Relaxed structures: Mg3AlGaSe6

A uniaxial stress strained Mg3AlGaSe6 along [1-100]. Positive strain is tensile. Indices refer to the conventional cell of the ordered crystal (R3m). The atoms and the rest of the lattice relaxed, so that the only stress is the imposed one.

Mg3AlGaSe6 (R3m), relaxed in r2SCAN+D3(BJ):
{"group": "R3m", "cell": {"a": 3.976, "c": 58.01}, "sites": [["Al", "3a", 0, 0, 0.2572], ["Ga", "3a", 0, 0, 0.4022], ["Mg", "3a", 0, 0, 0.1293], ["Mg", "3a", 0, 0, 0.5239], ["Mg", "3a", 0, 0, 0.9909], ["Se", "3a", 0, 0, 0.0533], ["Se", "3a", 0, 0, 0.1722], ["Se", "3a", 0, 0, 0.3406], ["Se", "3a", 0, 0, 0.4446], ["Se", "3a", 0, 0, 0.5671], ["Se", "3a", 0, 0, 0.9454]]}

Mg3AlGaSe6 (R3m), relaxed in rVV10:
{"group": "R3m", "cell": {"a": 4.052, "c": 58.79}, "sites": [["Al", "3a", 0, 0, 0.7429], ["Ga", "3a", 0, 0, 0.5977], ["Mg", "3a", 0, 0, 0.0092], ["Mg", "3a", 0, 0, 0.4762], ["Mg", "3a", 0, 0, 0.8705], ["Se", "3a", 0, 0, 0.0546], ["Se", "3a", 0, 0, 0.4329], ["Se", "3a", 0, 0, 0.5547], ["Se", "3a", 0, 0, 0.6596], ["Se", "3a", 0, 0, 0.8275], ["Se", "3a", 0, 0, 0.9473]]}

Mg3AlGaSe6 (R3m), -1.5% uniaxial strain along [1-100], relaxed in r2SCAN+D3(BJ):
{"group": "Cm", "cell": {"a": 6.784, "b": 4.004, "c": 19.515, "beta": 96.49}, "sites": [["Al", "2a", 0.261, 0, 0.7715], ["Ga", "2a", 0.4019, 0, 0.2071], ["Mg", "2a", 0.0135, 0.5, 0.5721], ["Mg", "2a", 0.1267, 0, 0.3882], ["Mg", "2a", 0.499, 0.5, 0.9723], ["Se", "2a", 0.0505, 0, 0.1599], ["Se", "2a", 0.0689, 0.5, 0.7012], ["Se", "2a", 0.1587, 0, 0.5165], ["Se", "2a", 0.352, 0, 0.0219], ["Se", "2a", 0.4458, 0, 0.3338], ["Se", "2a", 0.4489, 0.5, 0.836]]}

Mg3AlGaSe6 (R3m), -1.5% uniaxial strain along [1-100], relaxed in rVV10:
{"group": "Cm", "cell": {"a": 6.912, "b": 4.082, "c": 19.792, "beta": 96.5}, "sites": [["Al", "2a", 0.26, 0, 0.771], ["Ga", "2a", 0.402, 0, 0.2076], ["Mg", "2a", 0.0153, 0.5, 0.5716], ["Mg", "2a", 0.1269, 0, 0.389], ["Mg", "2a", 0.498, 0.5, 0.9718], ["Se", "2a", 0.05, 0, 0.1583], ["Se", "2a", 0.0678, 0.5, 0.701], ["Se", "2a", 0.161, 0, 0.5175], ["Se", "2a", 0.3511, 0, 0.021], ["Se", "2a", 0.4465, 0, 0.3358], ["Se", "2a", 0.4482, 0.5, 0.8359]]}

Mg3AlGaSe6 (R3m), +1.5% uniaxial strain along [1-100], relaxed in r2SCAN+D3(BJ):
{"group": "Cm", "cell": {"a": 6.99, "b": 3.952, "c": 19.414, "beta": 97.12}, "sites": [["Al", "2a", 0.2469, 0.5, 0.2283], ["Ga", "2a", 0.0977, 0.5, 0.7939], ["Mg", "2a", 0.0156, 0, 0.0267], ["Mg", "2a", 0.368, 0.5, 0.6126], ["Mg", "2a", 0.4668, 0, 0.4286], ["Se", "2a", 0.0563, 0.5, 0.6661], ["Se", "2a", 0.0582, 0, 0.1638], ["Se", "2a", 0.1687, 0.5, 0.9781], ["Se", "2a", 0.316, 0.5, 0.4833], ["Se", "2a", 0.4343, 0, 0.2985], ["Se", "2a", 0.4446, 0.5, 0.8399]]}

Mg3AlGaSe6 (R3m), +1.5% uniaxial strain along [1-100], relaxed in rVV10:
{"group": "Cm", "cell": {"a": 7.122, "b": 4.025, "c": 19.692, "beta": 97.15}, "sites": [["Al", "2a", 0.2469, 0.5, 0.2287], ["Ga", "2a", 0.0975, 0.5, 0.7934], ["Mg", "2a", 0.0164, 0, 0.0272], ["Mg", "2a", 0.3673, 0.5, 0.6118], ["Mg", "2a", 0.4671, 0, 0.4289], ["Se", "2a", 0.0552, 0.5, 0.6641], ["Se", "2a", 0.0584, 0, 0.1639], ["Se", "2a", 0.1696, 0.5, 0.979], ["Se", "2a", 0.3159, 0.5, 0.4823], ["Se", "2a", 0.4339, 0, 0.2986], ["Se", "2a", 0.4451, 0.5, 0.8418]]}

Mg3AlGaSe6 (R3m), +3% uniaxial strain along [1-100], relaxed in r2SCAN+D3(BJ):
{"group": "Cm", "cell": {"a": 7.094, "b": 3.93, "c": 19.348, "beta": 97.5}, "sites": [["Al", "2a", 0.2516, 0.5, 0.2281], ["Ga", "2a", 0.0978, 0.5, 0.7945], ["Mg", "2a", 0.0212, 0, 0.026], ["Mg", "2a", 0.365, 0.5, 0.6131], ["Mg", "2a", 0.4585, 0, 0.429], ["Se", "2a", 0.0565, 0.5, 0.6661], ["Se", "2a", 0.062, 0, 0.1636], ["Se", "2a", 0.1766, 0.5, 0.9779], ["Se", "2a", 0.3056, 0.5, 0.4832], ["Se", "2a", 0.4354, 0, 0.2984], ["Se", "2a", 0.443, 0.5, 0.8397]]}

Mg3AlGaSe6 (R3m), +3% uniaxial strain along [1-100], relaxed in rVV10:
{"group": "Cm", "cell": {"a": 7.228, "b": 4.001, "c": 19.64, "beta": 97.54}, "sites": [["Al", "2a", 0.2512, 0.5, 0.2286], ["Ga", "2a", 0.0975, 0.5, 0.7938], ["Mg", "2a", 0.0222, 0, 0.0267], ["Mg", "2a", 0.3643, 0.5, 0.6122], ["Mg", "2a", 0.459, 0, 0.4293], ["Se", "2a", 0.0554, 0.5, 0.664], ["Se", "2a", 0.062, 0, 0.1638], ["Se", "2a", 0.1779, 0.5, 0.9791], ["Se", "2a", 0.3057, 0.5, 0.4822], ["Se", "2a", 0.4344, 0, 0.2986], ["Se", "2a", 0.4435, 0.5, 0.8414]]}

Mg3AlGaSe6 (R3m), +3% uniaxial strain along [1-100], other dimensions held, relaxed in r2SCAN+D3(BJ):
{"group": "Cm", "cell": {"a": 7.094, "b": 3.976, "c": 19.479, "beta": 96.97}, "sites": [["Al", "2a", 0.2481, 0.5, 0.2285], ["Ga", "2a", 0.0973, 0.5, 0.7936], ["Mg", "2a", 0.0172, 0, 0.0265], ["Mg", "2a", 0.3679, 0.5, 0.6127], ["Mg", "2a", 0.4652, 0, 0.429], ["Se", "2a", 0.0567, 0.5, 0.6656], ["Se", "2a", 0.0604, 0, 0.1645], ["Se", "2a", 0.1722, 0.5, 0.9789], ["Se", "2a", 0.3127, 0.5, 0.4831], ["Se", "2a", 0.4326, 0, 0.2985], ["Se", "2a", 0.4428, 0.5, 0.8387]]}

Mg3AlGaSe6 (R3m), +3% uniaxial strain along [1-100], other dimensions held, relaxed in rVV10:
{"group": "Cm", "cell": {"a": 7.228, "b": 4.051, "c": 19.749, "beta": 97.01}, "sites": [["Al", "2a", 0.248, 0.5, 0.2291], ["Ga", "2a", 0.0966, 0.5, 0.793], ["Mg", "2a", 0.0182, 0, 0.0272], ["Mg", "2a", 0.367, 0.5, 0.6119], ["Mg", "2a", 0.4658, 0, 0.4294], ["Se", "2a", 0.0552, 0.5, 0.6634], ["Se", "2a", 0.0607, 0, 0.1646], ["Se", "2a", 0.1734, 0.5, 0.98], ["Se", "2a", 0.313, 0.5, 0.4821], ["Se", "2a", 0.4324, 0, 0.2987], ["Se", "2a", 0.4428, 0.5, 0.8403]]}
